Relaxed surfaces of HfCrB4 (P6/mmm)

Miller indices refer to the conventional cell with roughly a = 3.1 Å, c = 6.5 Å. A slab's termination, or an adsorbate's site, needn't be the most stable one. Unless it was free, the lattice is the bulk crystal's, which may come from another functional.

A (10-12) slab (20 B, 5 Cr and 5 Hf atoms, net moment 9.7 μB), relaxed in r2SCAN:
30
Lattice="3.086 0 0 0 8.3785 0 0 0 24.0904" pbc="T T F"
B 1.543 3.062 7.58
B 0 7.541 7.797
Hf 0 4.964 7.897
Cr 1.543 0.761 8.035
B 0 2.488 8.086
B 1.543 6.9 8.146
B 0 1.328 9.557
B 1.543 5.745 9.675
Hf 1.543 3.256 10.004
Cr 0 7.449 10.048
B 1.543 0.764 10.266
B 0 5.181 10.357
B 1.543 8.006 11.638
B 0 4.062 11.771
Hf 0 1.559 12.045
Cr 1.543 5.748 12.045
B 0 7.433 12.319
B 1.543 3.49 12.452
B 0 6.315 13.734
B 1.543 2.353 13.825
Cr 0 4.047 14.042
Hf 1.543 8.24 14.087
B 1.543 5.751 14.415
B 0 1.789 14.533
B 1.543 4.595 15.945
B 0 0.629 16.004
Cr 1.543 2.356 16.056
Hf 0 6.531 16.193
B 0 3.955 16.294
B 1.543 0.055 16.511

A (11-24) slab (40 B, 10 Cr and 10 Hf atoms, net moment 16.3 μB), relaxed in r2SCAN:
60
Lattice="5.3451 0 0 0 8.9288 0 0 0 25.2215" pbc="T T F"
B 0.819 2.281 7.588
B 4.526 2.281 7.588
Hf 0 4.681 7.628
B 0.839 7.058 7.791
B 4.507 7.058 7.791
Cr 0 0.138 7.885
B 1.793 1.211 8.532
B 3.553 1.211 8.532
B 1.792 5.914 8.641
B 3.553 5.914 8.641
Hf 2.673 3.564 8.65
Cr 2.673 8.051 8.726
B 0.901 0.203 9.779
B 4.444 0.203 9.779
Hf 0 2.532 9.886
B 0.891 4.868 9.872
B 4.454 4.868 9.872
Cr 0 7.007 9.869
Hf 2.673 1.457 10.926
Cr 2.673 5.932 10.903
B 1.782 8.039 10.853
B 3.563 8.039 10.853
B 1.789 3.799 10.996
B 3.556 3.799 10.996
Cr 0 4.867 12.043
B 0.891 6.982 11.968
B 4.455 6.982 11.968
Hf 0 0.392 12.077
B 0.893 2.745 12.153
B 4.453 2.745 12.153
B 1.78 5.909 13.068
B 3.565 5.909 13.068
Hf 2.673 8.262 13.145
Cr 2.673 3.787 13.179
B 1.782 1.672 13.253
B 3.563 1.672 13.253
B 0.883 4.855 14.226
B 4.462 4.855 14.226
Cr 0 2.723 14.319
Hf 0 7.197 14.295
B 0.891 0.615 14.368
B 4.454 0.615 14.368
B 1.781 3.786 15.349
B 3.564 3.786 15.349
Hf 2.673 6.122 15.335
Cr 2.673 1.647 15.352
B 1.771 8.451 15.442
B 3.574 8.451 15.442
Cr 0 0.603 16.496
B 0.881 2.74 16.581
B 4.465 2.74 16.581
Hf 0 5.09 16.571
B 0.88 7.443 16.689
B 4.465 7.443 16.689
Cr 2.673 8.516 17.336
B 1.834 1.596 17.43
B 3.511 1.596 17.43
Hf 2.673 3.973 17.594
B 1.853 6.373 17.634
B 3.492 6.373 17.634

A (10-13) slab (56 B, 14 Cr and 14 Hf atoms, net moment 26.7 μB), relaxed in r2SCAN:
84
Lattice="3.086 0 0 0 20.5828 0 0 0 26.7287" pbc="T T F"
Hf 0 0.217 7.561
B 0 2.622 7.909
B 1.543 1.947 8.108
B 1.543 12.907 8.084
B 1.543 6.394 8.446
B 0 12.176 8.398
B 0 16.642 8.449
Cr 1.543 4.116 8.507
Cr 0 14.346 8.484
B 0 5.75 8.82
B 1.543 16.021 8.821
Hf 0 8.202 9.133
Hf 1.543 18.479 9.101
B 0 10.71 9.317
B 1.543 0.437 9.391
B 1.543 10.007 9.833
B 0 20.305 9.916
Cr 0 2.053 10.084
B 0 4.344 10.065
Cr 1.543 12.263 10.128
B 1.543 14.602 10.072
B 1.543 3.641 10.637
B 0 13.915 10.652
Hf 1.543 6.13 10.881
Hf 0 16.411 10.87
B 1.543 8.623 11.024
B 0 18.898 11.047
B 0 7.932 11.601
B 1.543 18.21 11.611
Cr 1.543 20.509 11.642
B 1.543 2.244 11.736
Cr 0 10.232 11.658
B 0 12.527 11.761
B 0 1.538 12.279
B 1.543 11.826 12.306
Hf 0 4.049 12.524
Hf 1.543 14.333 12.539
B 0 6.553 12.779
B 1.543 16.835 12.778
B 1.543 5.861 13.33
B 0 16.145 13.335
B 0 0.154 13.394
Cr 1.543 8.15 13.364
B 1.543 10.438 13.399
Cr 0 18.441 13.364
B 0 9.747 13.95
B 1.543 20.047 13.951
Hf 1.543 1.966 14.19
Hf 0 12.251 14.205
B 1.543 4.473 14.423
B 0 14.762 14.45
B 0 3.773 14.968
B 1.543 14.056 14.992
Cr 0 6.067 15.071
B 0 8.367 15.128
Cr 1.543 16.373 15.086
B 1.543 18.672 15.118
B 1.543 7.677 15.705
B 0 17.984 15.682
Hf 1.543 10.17 15.848
Hf 0 20.472 15.858
B 0 2.384 16.076
B 1.543 12.658 16.092
Cr 1.543 4.036 16.601
Cr 0 14.247 16.644
B 1.543 1.698 16.656
B 0 11.955 16.664
B 0 16.577 16.812
B 1.543 6.292 16.896
B 1.543 15.863 17.337
B 0 5.59 17.412
Hf 0 8.098 17.596
Hf 1.543 18.403 17.628
B 1.543 0.279 17.908
B 0 10.549 17.909
Cr 0 1.954 18.245
Cr 1.543 12.183 18.222
B 0 4.123 18.33
B 1.543 9.906 18.283
B 0 20.24 18.28
B 1.543 3.392 18.645
B 1.543 14.352 18.621
B 0 13.677 18.819
Hf 0 16.082 19.168

A (10-11) slab (40 B, 10 Cr and 10 Hf atoms, net moment 15.1 μB), relaxed in r2SCAN:
60
Lattice="3.086 0 0 0 13.9673 0 0 0 27.3456" pbc="T T F"
Hf 0 13.862 7.555
B 0 4.461 7.825
B 1.543 12.02 7.801
B 1.543 4.458 8.328
B 0 11.636 8.451
Cr 1.543 10.001 8.891
B 1.543 1.215 8.983
Cr 0 2.826 8.992
B 0 8.426 9.11
B 1.543 7.925 9.655
B 0 0.859 9.816
Hf 0 5.945 9.762
B 1.543 3.959 10.082
Hf 1.543 12.927 10.055
B 0 10.962 10.195
B 0 3.648 10.917
B 1.543 10.64 11.036
Cr 1.543 1.918 11.187
Cr 0 8.974 11.309
B 1.543 7.237 11.374
B 0 0.235 11.511
B 0 6.882 12.171
B 1.543 13.871 12.326
Hf 1.543 4.939 12.35
Hf 0 11.911 12.51
B 0 2.975 12.559
B 1.543 9.964 12.682
B 1.543 2.639 13.37
B 0 9.619 13.508
Cr 0 0.935 13.673
Cr 1.543 7.919 13.673
B 0 6.218 13.838
B 1.543 13.199 13.975
B 1.543 5.874 14.664
Hf 0 3.926 14.836
B 0 12.862 14.786
B 1.543 1.966 15.019
Hf 1.543 10.898 14.995
B 0 8.955 15.174
B 0 1.634 15.835
Cr 0 6.864 16.037
B 1.543 8.601 15.972
Cr 1.543 13.919 16.159
B 1.543 5.197 16.309
B 0 12.189 16.429
B 0 4.876 17.15
Hf 1.543 2.91 17.291
B 1.543 11.878 17.264
B 0 1.011 17.53
Hf 0 9.893 17.584
B 1.543 7.912 17.691
B 0 7.411 18.236
B 1.543 0.655 18.362
Cr 0 13.011 18.354
Cr 1.543 5.837 18.454
B 0 4.201 18.895
B 1.543 11.38 19.017
B 1.543 3.817 19.545
B 0 11.376 19.521
Hf 0 1.975 19.791
